Relaxed structures: F-43m GaAs(110) on Fm-3m CdF2(110)

1 cell of GaAs(110) on 1 of CdF2(110), with [1-10] along [1-10]; the film is strained by −4.8% and −4.8% in the plane and +3.1% along its normal. The learned potential PET-MAD placed the film on the substrate, for up to three pairs of terminations. DFT then relaxed up to 6 Å on each side of the interface, with the rest of the substrate held and the rest of the film rigid, and the same atoms of each slab alone.

The interface (12 As, 10 Cd, 20 F and 12 Ga atoms), relaxed in r2SCAN+rVV10:
54
Lattice="3.8031 0 0 0 5.3784 0 0 0 56" pbc="T T F"
F 0.003 1.417 6.77
F 3.801 3.964 6.764
Cd 1.903 2.69 6.961
Cd 3.802 5.378 8.611
F 1.902 1.318 8.743
F 1.9 4.059 8.746
F 3.802 1.342 10.591
Cd 1.901 2.689 10.627
F 3.801 4.034 10.591
Cd 0 0 12.492
F 1.902 1.345 12.492
F 1.902 4.034 12.492
F 0 1.345 14.394
Cd 1.902 2.689 14.394
F 0 4.034 14.394
Cd 0 0 16.296
F 1.902 1.345 16.296
F 1.902 4.034 16.296
F 0 1.345 18.197
Cd 1.902 2.689 18.197
F 0 4.034 18.197
F 1.902 4.066 20.013
Cd 0 0.005 20.106
F 1.902 1.359 20.186
F 0 3.974 21.821
Cd 1.902 2.731 21.989
F 0 1.343 22.274
F 1.901 4.247 23.549
Cd 3.802 5.337 24.019
F 1.901 1.44 24.656
As 3.803 3.88 26.177
Ga 1.901 2.484 26.274
As 1.901 1.092 28.268
Ga 3.803 5.038 28.294
Ga 1.901 2.358 30.342
As 3.803 3.781 30.357
As 1.901 1.094 32.411
Ga 0 5.058 32.412
Ga 1.901 2.368 34.472
As 0 3.783 34.472
As 1.901 1.094 36.532
Ga 0 5.058 36.532
Ga 1.901 2.368 38.593
As 0 3.783 38.593
As 1.901 1.094 40.653
Ga 0 5.058 40.653
Ga 1.901 2.368 42.713
As 0 3.783 42.713
Ga 0.002 5.079 44.742
As 1.903 1.123 44.799
As 0.003 3.785 46.785
Ga 1.905 2.353 46.941
Ga 3.798 0.103 48.468
As 1.897 1.318 49.184

The strained slab of F-43m GaAs(110) alone (12 As and 12 Ga atoms), relaxed in r2SCAN+rVV10:
24
Lattice="3.8031 0 0 0 5.3784 0 0 0 38.4" pbc="T T F"
As 3.8 3.976 7.561
Ga 1.898 2.759 8.284
Ga 3.802 5.002 9.809
As 1.901 1.064 9.967
Ga 1.9 2.357 12.018
As 3.802 3.786 11.951
As 1.899 1.065 14.049
Ga 3.801 5.028 14.049
Ga 1.899 2.339 16.109
As 3.801 3.754 16.109
As 1.899 1.065 18.17
Ga 3.801 5.028 18.17
Ga 1.899 2.339 20.23
As 3.801 3.754 20.23
As 1.899 1.065 22.29
Ga 3.801 5.028 22.291
Ga 1.899 2.339 24.351
As 3.801 3.754 24.351
As 1.901 1.094 26.436
Ga 0 5.05 26.38
As 0.001 3.755 28.422
Ga 1.903 2.323 28.578
Ga 3.796 0.073 30.106
As 1.895 1.289 30.821
